Relaxed structures: Fm-3m NbN(100) on Fm-3m PbTe(100)

2 cells of NbN(100) on 1 of PbTe(100), with [010] along [011]; the film is strained by +4.5% and +4.5% in the plane and −1.5% along its normal. The learned potential PET-MAD placed the film on the substrate, for up to three pairs of terminations. DFT then relaxed up to 6 Å on each side of the interface, with the rest of the substrate held and the rest of the film rigid, and the same atoms of each slab alone.

The interface (12 N, 12 Nb, 7 Pb and 7 Te atoms), relaxed in r2SCAN+rVV10:
38
Lattice="4.6017 0 0 0 4.6017 0 0 0 48" pbc="T T F"
Te 2.296 2.303 7.358
Pb 4.596 0.011 7.508
Pb 2.304 2.302 10.48
Te 0 4.597 10.58
Pb 0 0 13.873
Te 2.301 2.301 13.873
Te 0 0 17.127
Pb 2.301 2.301 17.127
Pb 0 0 20.381
Te 2.301 2.301 20.381
Pb 2.323 2.264 23.591
Te 0.006 4.584 23.637
Te 2.329 2.245 26.819
Pb 0.159 4.383 26.806
N 2.23 0.075 29.749
N 4.508 2.358 29.749
Nb 4.399 0.195 29.919
Nb 2.304 2.277 29.855
Nb 2.297 0.231 31.937
Nb 4.353 2.277 31.934
N 2.088 2.497 31.931
N 4.593 4.577 31.953
Nb 4.391 0.2 34.095
Nb 2.368 2.219 34.054
N 0.028 2.45 34.096
N 2.138 4.553 34.101
Nb 2.193 0.05 36.229
N 4.494 0.05 36.229
N 2.193 2.351 36.229
Nb 4.494 2.351 36.229
N 2.205 0.071 38.369
N 4.506 2.372 38.369
Nb 4.509 0.071 38.5
Nb 2.208 2.372 38.5
Nb 2.197 0.06 40.411
Nb 4.498 2.361 40.411
N 4.5 0.061 40.665
N 2.199 2.362 40.665

The strained slab of Fm-3m NbN(100) alone (12 N and 12 Nb atoms), relaxed in r2SCAN+rVV10:
24
Lattice="4.6017 0 0 0 4.6017 0 0 0 24" pbc="T T F"
N 2.222 0.039 6.49
N 4.511 2.329 6.495
Nb 4.427 0.121 6.752
Nb 2.303 2.243 6.752
Nb 2.337 0.156 8.738
Nb 4.394 2.208 8.738
N 2.104 2.445 8.757
N 0.025 4.522 8.757
Nb 4.377 0.18 10.899
Nb 2.362 2.193 10.898
N 0.013 2.434 10.893
N 2.122 4.538 10.894
Nb 2.204 0.016 13.036
N 4.505 0.016 13.036
N 2.204 2.317 13.036
Nb 4.505 2.317 13.036
N 2.216 0.038 15.176
N 4.516 2.338 15.176
Nb 4.52 0.037 15.306
Nb 2.219 2.338 15.306
Nb 2.208 0.026 17.218
Nb 4.508 2.327 17.218
N 4.511 0.027 17.471
N 2.21 2.328 17.471
